Relaxed structures from a DFT study of these cases:
- bulk tetragonal (P4mm) PbZr0.5Ti0.5O3; ordered alloy, stress-free
- bulk fcc Al; stress-free
- a shorted capacitor of tetragonal (P4mm) PbZr0.5Ti0.5O3 (001) between Al(001) electrodes; 17 cation planes thick, ending in (Zr,Ti)O2, ordered alloy, fcc Al strained to fit the film, abrupt single-domain model

They can include metastable forms, forms that only their symmetry keeps from distorting, and reference structures, such as a clean host or a free molecule. Many lattices were held, and may come from another functional. Learned potentials proposed many of the starting structures, and made any amorphous part.

A periodic stack of film and electrode (20 Al, 52 O, 16 Pb, 9 Ti and 9 Zr atoms), relaxed in r2SCAN+rVV10 with its third lattice vector free:
106
Lattice="5.6398 0 0 0 5.6398 0 -2.8199 2.8199 47.1927" pbc="T T T"
Pb 2.82 2.82 0.056
Pb 0 5.64 0.056
O 1.365 1.455 1.569
O 4.275 1.455 1.569
O 1.365 4.185 1.569
O 4.275 4.185 1.569
Ti 0 2.82 1.981
Zr 2.82 5.64 1.957
O 0 2.82 3.722
O 2.82 5.64 3.918
Pb 2.82 2.82 4.349
Pb 0 5.64 4.349
O 1.362 1.458 5.869
O 4.278 1.458 5.869
O 1.362 4.181 5.869
O 4.278 4.181 5.869
Zr 2.82 5.64 6.234
Ti 0 2.82 6.278
O 0 2.82 8.019
O 2.82 5.64 8.2
Pb 2.82 2.82 8.631
Pb 0 5.64 8.631
O 1.362 1.458 10.153
O 4.278 1.458 10.153
O 1.362 4.181 10.153
O 4.278 4.181 10.153
Zr 2.82 5.64 10.517
Ti 0 2.82 10.559
O 0 2.82 12.3
O 2.82 5.64 12.484
Pb 2.82 2.82 12.915
Pb 0 5.64 12.915
O 1.362 1.458 14.438
O 4.278 1.458 14.438
O 1.362 4.181 14.438
O 4.278 4.181 14.438
Ti 0 2.82 14.846
Zr 2.82 5.64 14.801
O 0 2.82 16.586
O 2.82 5.64 16.768
Pb 2.82 2.82 17.2
Pb 0 5.64 17.2
O 1.362 1.458 18.723
O 4.278 1.458 18.723
O 1.362 4.181 18.723
O 4.278 4.181 18.723
Ti 0 2.82 19.13
Zr 2.82 5.64 19.087
O 0 2.82 20.87
O 2.82 5.64 21.053
Pb 2.82 2.82 21.486
Pb 0 5.64 21.486
O -1.362 1.458 23.01
O 1.362 1.458 23.01
O -1.362 4.181 23.01
O 1.362 4.181 23.01
Ti 0 2.82 23.416
Zr 2.82 5.64 23.376
O 0 2.82 25.158
O 2.82 5.64 25.341
Pb 2.82 2.82 25.766
Pb 0 5.64 25.766
O -1.367 4.187 27.286
O 1.367 4.187 27.286
O -1.367 7.092 27.286
O 1.367 7.092 27.286
Ti 0 2.82 27.677
Zr 2.82 5.64 27.668
O 0 2.82 29.406
O 2.82 5.64 29.654
Pb 2.82 2.82 30.011
Pb 0 5.64 30.011
O -1.355 4.174 31.494
O 1.355 4.174 31.494
O -1.355 7.105 31.494
O 1.355 7.105 31.494
Zr 2.82 5.64 31.933
Ti 0 2.82 31.973
Al -1.403 4.223 34.396
Al 1.403 4.223 34.396
Al -1.403 7.057 34.396
Al 1.403 7.057 34.396
Al 2.82 2.82 36.441
Al 0 5.64 36.441
Al 0 2.82 36.451
Al 2.82 5.64 36.463
Al -1.407 4.227 38.506
Al 1.407 4.227 38.506
Al -1.407 7.053 38.506
Al 1.407 7.053 38.506
Al 0 2.82 40.542
Al 2.82 2.82 40.612
Al 0 5.64 40.612
Al 2.82 5.64 40.597
Al -1.408 4.227 42.548
Al 1.408 4.227 42.548
Al -1.408 7.052 42.548
Al 1.408 7.052 42.548
O -1.454 4.274 44.401
O 1.454 4.274 44.401
O -1.454 7.006 44.401
O 1.454 7.006 44.401
Zr 0 2.82 44.873
Ti 2.82 5.64 44.873
O 2.82 5.64 46.617
O 0 2.82 46.813
